Relaxed surfaces of ZrPa3HfLu20Al15C32 (P1)

Miller indices refer to the conventional cell with roughly a = 9.2 Å, b = 9.2 Å, c = 11.9 Å, alpha = 96.3°, beta = 96.3°, gamma = 98.3°. A slab's termination, or an adsorbate's site, needn't be the most stable one. Unless it was free, the lattice is the bulk crystal's, which may come from another functional.

A (001) slab (15 Al, 32 C, 1 Hf, 20 Lu, 3 Pa and 1 Zr atoms), relaxed in RPBE with the first 24 atoms held:
72
Lattice="9.3002 0 0 1.343 9.2071 0 0 0 25.6564" pbc="T T F"
C 5.292 4.657 11.348
C 0.068 0.021 11.388
C 6.055 1.131 11.419
C 2.632 2.279 11.419
C 8.66 3.414 11.397
C 2.046 5.688 11.378
C 7.966 6.949 11.359
C 4.665 8.058 11.421
Hf 1.919 0.385 12.837
Zr 7.938 1.551 12.819
Lu 4.651 2.66 12.827
Pa 1.294 3.829 12.835
Lu 7.304 4.953 12.822
Pa 3.991 6.129 12.837
Lu 9.963 7.323 12.833
Pa 6.653 8.457 12.838
C 0.711 1.876 14.206
C 2.724 7.724 14.245
C 8.626 8.846 14.249
C 3.992 0.733 14.27
C 6.711 3.026 14.277
C 3.316 4.256 14.275
C 9.371 5.331 14.317
C 5.972 6.546 14.279
Lu 1.351 9.205 7.246
Al 5.968 1.173 7.821
Al 2.683 2.296 7.809
Al 8.625 3.472 7.816
Al 5.328 4.604 7.808
Al 2.007 5.72 7.811
Al 7.988 6.889 7.821
Al 4.704 8.055 7.802
C 7.931 1.59 8.241
C 4.654 2.698 8.22
C 1.335 3.808 8.167
C 7.307 4.995 8.206
C 4.003 6.142 8.158
C 6.689 8.445 8.175
C 2.077 0.386 8.251
C 9.971 7.216 8.254
Lu 0.648 1.88 10.049
Lu 3.334 4.186 10.047
Lu 5.995 6.513 10.045
Lu 2.636 7.71 10.038
Lu 8.697 8.834 10.049
Lu 3.972 0.777 10.079
Lu 6.642 3.07 10.087
Lu 9.286 5.373 10.069
Lu 9.291 0.006 15.564
Lu 5.981 1.164 15.589
Lu 2.66 2.273 15.592
Lu 8.634 3.435 15.593
Lu 5.353 4.567 15.604
Lu 1.998 5.777 15.632
Lu 8.001 6.899 15.601
Lu 4.644 8.078 15.625
C 9.987 7.287 17.449
C 2.009 0.385 17.46
C 7.995 1.529 17.464
C 4.671 2.683 17.453
C 1.35 3.828 17.477
C 7.324 4.979 17.456
C 4.004 6.138 17.484
C 6.674 8.436 17.483
Al 4.008 0.768 17.866
Al 0.682 1.914 17.868
Al 6.667 3.059 17.858
Al 3.341 4.216 17.863
Al 9.316 5.358 17.853
Al 5.998 6.517 17.865
Al 2.675 7.68 17.87
Al 8.664 8.823 17.859

A (001) slab with C added as an adsorbate (15 Al, 33 C, 1 Hf, 20 Lu, 3 Pa and 1 Zr atoms), relaxed in RPBE with the first 48 atoms held:
73
Lattice="9.3002 0 0 1.343 9.2071 0 0 0 25.6564" pbc="T T F"
Al 4.008 0.768 6.541
Al 0.682 1.914 6.538
Al 6.667 3.059 6.549
Al 3.341 4.216 6.543
Al 5.998 6.517 6.542
Al 2.675 7.68 6.536
Al 8.664 8.823 6.547
Al 9.316 5.358 6.553
C 2.009 0.385 6.946
C 7.995 1.529 6.942
C 1.35 3.828 6.929
C 4.004 6.138 6.922
C 6.674 8.436 6.923
C 4.671 2.683 6.953
C 7.324 4.979 6.95
C 9.987 7.287 6.957
Lu 9.291 0.006 8.842
Lu 5.981 1.164 8.817
Lu 2.66 2.273 8.815
Lu 8.634 3.435 8.814
Lu 5.353 4.567 8.802
Lu 1.998 5.777 8.775
Lu 8.001 6.899 8.805
Lu 4.644 8.078 8.782
C 3.992 0.733 10.137
C 6.711 3.026 10.13
C 3.316 4.256 10.131
C 9.371 5.331 10.09
C 5.972 6.546 10.127
C 0.711 1.876 10.201
C 2.724 7.724 10.162
C 8.626 8.846 10.158
Hf 1.919 0.385 11.57
Zr 7.938 1.551 11.587
Lu 4.651 2.66 11.579
Pa 1.294 3.829 11.572
Lu 7.304 4.953 11.585
Pa 3.991 6.129 11.57
Lu 9.963 7.323 11.573
Pa 6.653 8.457 11.568
C 0.068 0.021 13.019
C 6.055 1.131 12.988
C 2.632 2.279 12.987
C 8.66 3.414 13.009
C 2.046 5.688 13.028
C 7.966 6.949 13.048
C 4.665 8.058 12.986
C 5.292 4.657 13.058
Lu 3.98 0.774 14.339
Lu 6.632 3.076 14.318
Lu 9.28 5.376 14.33
Lu 8.709 8.836 14.342
Lu 0.649 1.898 14.351
Lu 3.333 4.156 14.358
Lu 5.983 6.531 14.359
Lu 2.641 7.686 14.361
C 2.063 0.376 15.898
C 7.932 1.596 16.189
C 4.666 2.705 16.181
C 7.308 4.999 16.2
C 9.978 7.217 16.166
C 6.712 8.445 16.241
C 1.324 3.815 16.276
C 3.999 6.127 16.295
Al 5.975 1.179 16.6
Al 8.618 3.483 16.605
Al 5.336 4.606 16.605
Al 2.004 5.715 16.617
Al 7.997 6.885 16.586
Al 2.728 2.427 16.774
Al 4.795 7.952 16.778
Lu 10.529 9.187 17.228
C 2.321 0.43 17.264

A (001) slab with C added as an adsorbate (15 Al, 33 C, 1 Hf, 20 Lu, 3 Pa and 1 Zr atoms), relaxed in RPBE with the first 48 atoms held:
73
Lattice="9.3002 0 0 1.343 9.2071 0 0 0 25.6564" pbc="T T F"
Al 4.008 0.768 6.541
Al 0.682 1.914 6.538
Al 6.667 3.059 6.549
Al 3.341 4.216 6.543
Al 5.998 6.517 6.542
Al 2.675 7.68 6.536
Al 8.664 8.823 6.547
Al 9.316 5.358 6.553
C 2.009 0.385 6.946
C 7.995 1.529 6.942
C 1.35 3.828 6.929
C 4.004 6.138 6.922
C 6.674 8.436 6.923
C 4.671 2.683 6.953
C 7.324 4.979 6.95
C 9.987 7.287 6.957
Lu 9.291 0.006 8.842
Lu 5.981 1.164 8.817
Lu 2.66 2.273 8.815
Lu 8.634 3.435 8.814
Lu 5.353 4.567 8.802
Lu 1.998 5.777 8.775
Lu 8.001 6.899 8.805
Lu 4.644 8.078 8.782
C 3.992 0.733 10.137
C 6.711 3.026 10.13
C 3.316 4.256 10.131
C 9.371 5.331 10.09
C 5.972 6.546 10.127
C 0.711 1.876 10.201
C 2.724 7.724 10.162
C 8.626 8.846 10.158
Hf 1.919 0.385 11.57
Zr 7.938 1.551 11.587
Lu 4.651 2.66 11.579
Pa 1.294 3.829 11.572
Lu 7.304 4.953 11.585
Pa 3.991 6.129 11.57
Lu 9.963 7.323 11.573
Pa 6.653 8.457 11.568
C 0.068 0.021 13.019
C 6.055 1.131 12.988
C 2.632 2.279 12.987
C 8.66 3.414 13.009
C 2.046 5.688 13.028
C 7.966 6.949 13.048
C 4.665 8.058 12.986
C 5.292 4.657 13.058
Lu 3.961 0.775 14.302
Lu 0.649 1.877 14.35
Lu 6.667 3.046 14.304
Lu 3.37 4.183 14.347
Lu 6.018 6.499 14.349
Lu 2.657 7.749 14.315
Lu 8.702 8.83 14.347
Lu 9.289 5.361 14.352
C 2.097 0.306 16.107
C 7.88 1.551 16.067
C 1.211 4.013 16.079
C 4.659 2.675 16.239
C 9.954 7.262 16.203
C 6.685 8.417 16.242
C 7.282 4.99 16.286
C 4.029 6.113 16.271
Al 2.069 5.915 16.544
Al 5.961 1.13 16.563
Al 5.325 4.58 16.633
Al 7.977 6.882 16.615
Al 4.722 8.013 16.59
Al 8.456 3.392 16.701
Al 2.859 2.018 16.836
Lu 0.012 0.075 17.153
C 1.193 3.168 17.159

A (001) slab with C added as an adsorbate (15 Al, 33 C, 1 Hf, 20 Lu, 3 Pa and 1 Zr atoms), relaxed in RPBE with the first 48 atoms held:
73
Lattice="9.3002 0 0 1.343 9.2071 0 0 0 25.6564" pbc="T T F"
Al 4.008 0.768 6.541
Al 0.682 1.914 6.538
Al 6.667 3.059 6.549
Al 3.341 4.216 6.543
Al 5.998 6.517 6.542
Al 2.675 7.68 6.536
Al 8.664 8.823 6.547
Al 9.316 5.358 6.553
C 2.009 0.385 6.946
C 7.995 1.529 6.942
C 1.35 3.828 6.929
C 4.004 6.138 6.922
C 6.674 8.436 6.923
C 4.671 2.683 6.953
C 7.324 4.979 6.95
C 9.987 7.287 6.957
Lu 9.291 0.006 8.842
Lu 5.981 1.164 8.817
Lu 2.66 2.273 8.815
Lu 8.634 3.435 8.814
Lu 5.353 4.567 8.802
Lu 1.998 5.777 8.775
Lu 8.001 6.899 8.805
Lu 4.644 8.078 8.782
C 3.992 0.733 10.137
C 6.711 3.026 10.13
C 3.316 4.256 10.131
C 9.371 5.331 10.09
C 5.972 6.546 10.127
C 0.711 1.876 10.201
C 2.724 7.724 10.162
C 8.626 8.846 10.158
Hf 1.919 0.385 11.57
Zr 7.938 1.551 11.587
Lu 4.651 2.66 11.579
Pa 1.294 3.829 11.572
Lu 7.304 4.953 11.585
Pa 3.991 6.129 11.57
Lu 9.963 7.323 11.573
Pa 6.653 8.457 11.568
C 0.068 0.021 13.019
C 6.055 1.131 12.988
C 2.632 2.279 12.987
C 8.66 3.414 13.009
C 2.046 5.688 13.028
C 7.966 6.949 13.048
C 4.665 8.058 12.986
C 5.292 4.657 13.058
Lu 3.994 0.765 14.309
Lu 0.669 1.869 14.334
Lu 6.667 3.051 14.298
Lu 3.357 4.164 14.321
Lu 9.279 5.367 14.324
Lu 5.966 6.495 14.307
Lu 2.664 7.714 14.356
Lu 8.698 8.856 14.357
C 2.084 0.376 16.118
C 7.922 1.653 16.149
C 9.716 7.493 16.093
C 4.676 2.701 16.191
C 7.359 5.004 16.225
C 4.122 6.097 16.248
C 1.378 3.728 16.309
C 6.626 8.511 16.264
Al 5.98 1.21 16.589
Al 2.734 2.243 16.583
Al 8.65 3.486 16.601
Al 5.4 4.568 16.582
Al 7.75 6.919 16.562
Al 4.683 8.052 16.607
Al 2.346 5.395 16.855
C 1.222 7.02 17.042
Lu 0.068 0.221 17.215
